Relaxed structures: Pnma Cs2S(001) on Fm-3m BaO(100)

2 cells of Cs2S(001) on 6 of BaO(100), with [010] along [001]; the film is strained by +3.0% and −2.3% in the plane and −0.3% along its normal. The learned potential PET-MAD placed the film on the substrate, for up to three pairs of terminations. DFT then relaxed up to 6 Å on each side of the interface, with the rest of the substrate held and the rest of the film rigid, and the same atoms of each slab alone.

The interface (42 Ba, 32 Cs, 42 O and 16 S atoms), relaxed in r2SCAN+rVV10:
132
Lattice="3.9007 3.9007 0 -11.702 11.702 0 0 0 51.84" pbc="T T F"
Ba -0.001 3.9 6.698
Ba 3.9 3.899 6.698
Ba -3.901 7.8 6.698
Ba -0.001 7.8 6.698
Ba -7.802 11.701 6.698
Ba -3.901 11.701 6.698
O -1.955 5.843 6.836
O 1.946 5.843 6.836
O -5.856 9.743 6.836
O -1.955 9.743 6.836
O -9.757 13.644 6.836
O -5.856 13.644 6.836
Ba -1.947 1.954 9.428
Ba 1.953 1.954 9.428
O -0.007 3.905 9.37
O 3.893 3.905 9.37
Ba -5.848 5.855 9.428
Ba -1.947 5.855 9.428
O -3.908 7.806 9.37
O -0.007 7.806 9.37
Ba -9.749 9.755 9.428
Ba -5.848 9.755 9.428
O -7.809 11.706 9.37
O -3.908 11.706 9.37
Ba 0 0 12.208
O -1.95 1.95 12.208
O 1.95 1.95 12.208
Ba -3.901 3.901 12.208
Ba 0 3.901 12.208
O -5.851 5.851 12.208
O -1.95 5.851 12.208
Ba -7.801 7.801 12.208
Ba -3.901 7.801 12.208
O -9.752 9.752 12.208
O -5.851 9.752 12.208
Ba -7.801 11.702 12.208
O 0 0 14.966
Ba -1.95 1.95 14.966
Ba 1.95 1.95 14.966
O -3.901 3.901 14.966
O 0 3.901 14.966
Ba -5.851 5.851 14.966
Ba -1.95 5.851 14.966
O -7.801 7.801 14.966
O -3.901 7.801 14.966
Ba -9.752 9.752 14.966
Ba -5.851 9.752 14.966
O -7.801 11.702 14.966
Ba 0 0 17.724
O -1.95 1.95 17.724
O 1.95 1.95 17.724
Ba -3.901 3.901 17.724
Ba 0 3.901 17.724
O -5.851 5.851 17.724
O -1.95 5.851 17.724
Ba -7.801 7.801 17.724
Ba -3.901 7.801 17.724
O -9.752 9.752 17.724
O -5.851 9.752 17.724
Ba -7.801 11.702 17.724
O 0.072 0.101 20.55
Ba -1.929 1.972 20.54
O 0.018 3.917 20.534
Ba -1.982 5.864 20.479
Ba -1.988 9.682 20.506
Ba -9.756 9.778 20.473
O -3.914 11.688 20.544
Ba -9.668 13.691 20.487
O -3.884 3.893 20.603
O -3.99 7.743 20.558
Ba -5.869 9.734 20.555
O -7.793 11.688 20.59
O -1.871 5.845 23.026
O -5.848 13.586 23.019
O 2.067 2.151 23.065
Ba 0.028 3.955 23.112
O -2.102 9.682 23.091
Ba -3.964 11.699 23.123
O -1.908 2.025 23.28
Ba -3.962 7.594 23.305
Ba -0.053 7.807 23.316
O -5.913 9.732 23.305
Ba -11.485 11.772 23.26
Ba -7.821 11.78 23.339
Cs 2.227 3.334 26.109
Cs -3.198 9.59 26.091
S -9.966 11.799 26.538
Cs -1.73 3.599 26.631
S -3.888 6.233 26.565
Cs -7.294 9.634 26.639
Cs -1.322 7.435 28.435
Cs -7.269 13.15 28.416
S 0.84 4.929 28.745
S -4.77 10.993 28.752
Cs 0.467 1.431 29.494
Cs -5.196 7.478 29.525
Cs -2.374 4.482 30.982
Cs -8.225 10.333 30.982
S -1.959 7.954 31.696
S -7.81 13.805 31.696
Cs 1.483 4.529 32.057
Cs -4.368 10.38 32.057
Cs -4.558 6.664 33.575
Cs -10.409 12.515 33.575
S -1.113 3.236 33.939
S -6.964 9.087 33.939
Cs -0.703 6.711 34.651
Cs -6.554 12.562 34.651
Cs 2.223 3.787 36.177
Cs -3.628 9.638 36.177
S -4.04 6.16 36.884
S -9.891 12.011 36.884
Cs -1.631 3.742 37.247
Cs -7.482 9.593 37.247
Cs -1.444 7.456 38.77
Cs -7.295 13.307 38.77
S 0.966 5.034 39.133
S -4.885 10.885 39.133
Cs 0.554 1.559 39.841
Cs -5.297 7.41 39.841
Cs -2.388 4.493 41.331
Cs -8.239 10.344 41.331
S -1.914 7.911 42.218
S -7.765 13.762 42.218
Cs 1.542 4.465 42.37
Cs -4.309 10.316 42.37
S -1.093 3.196 44.132
S -6.944 9.047 44.132
Cs -4.546 6.656 44.19
Cs -10.398 12.507 44.19
Cs -0.327 6.329 45.089
Cs -6.178 12.18 45.089

The strained slab of Pnma Cs2S(001) alone (32 Cs and 16 S atoms), relaxed in r2SCAN+rVV10:
48
Lattice="3.9007 3.9007 0 -11.702 11.702 0 0 0 33.6" pbc="T T F"
Cs 2.591 3.434 7.188
Cs -3.26 9.285 7.188
Cs -1.614 3.737 8.089
S -4.01 6.135 8.085
Cs -7.465 9.589 8.089
S -9.861 11.986 8.085
Cs -1.373 7.398 9.837
Cs -7.224 13.249 9.837
S 1.028 4.997 10.004
S -4.823 10.848 10.004
Cs 0.553 1.573 10.899
Cs -5.298 7.424 10.899
Cs -2.367 4.493 12.369
Cs -8.218 10.344 12.369
S -1.952 7.965 13.083
S -7.803 13.816 13.083
Cs 1.491 4.541 13.444
Cs -4.36 10.392 13.444
Cs -4.551 6.676 14.962
Cs -10.402 12.527 14.962
S -1.106 3.247 15.325
S -6.957 9.098 15.325
Cs -0.696 6.722 16.038
Cs -6.547 12.573 16.038
Cs 2.23 3.799 17.564
Cs -3.621 9.65 17.564
S -4.032 6.171 18.271
S -9.884 12.022 18.271
Cs -1.623 3.753 18.634
Cs -7.474 9.604 18.634
Cs -1.437 7.467 20.157
Cs -7.288 13.318 20.157
S 0.973 5.045 20.52
S -4.878 10.896 20.52
Cs 0.561 1.571 21.228
Cs -5.29 7.421 21.228
Cs -2.381 4.505 22.717
Cs -8.232 10.356 22.717
S -1.906 7.922 23.605
S -7.757 13.773 23.605
Cs 1.55 4.476 23.756
Cs -4.302 10.327 23.756
S -1.085 3.207 25.518
S -6.936 9.058 25.518
Cs -4.539 6.667 25.577
Cs -10.39 12.518 25.577
Cs -0.32 6.34 26.476
Cs -6.171 12.191 26.476
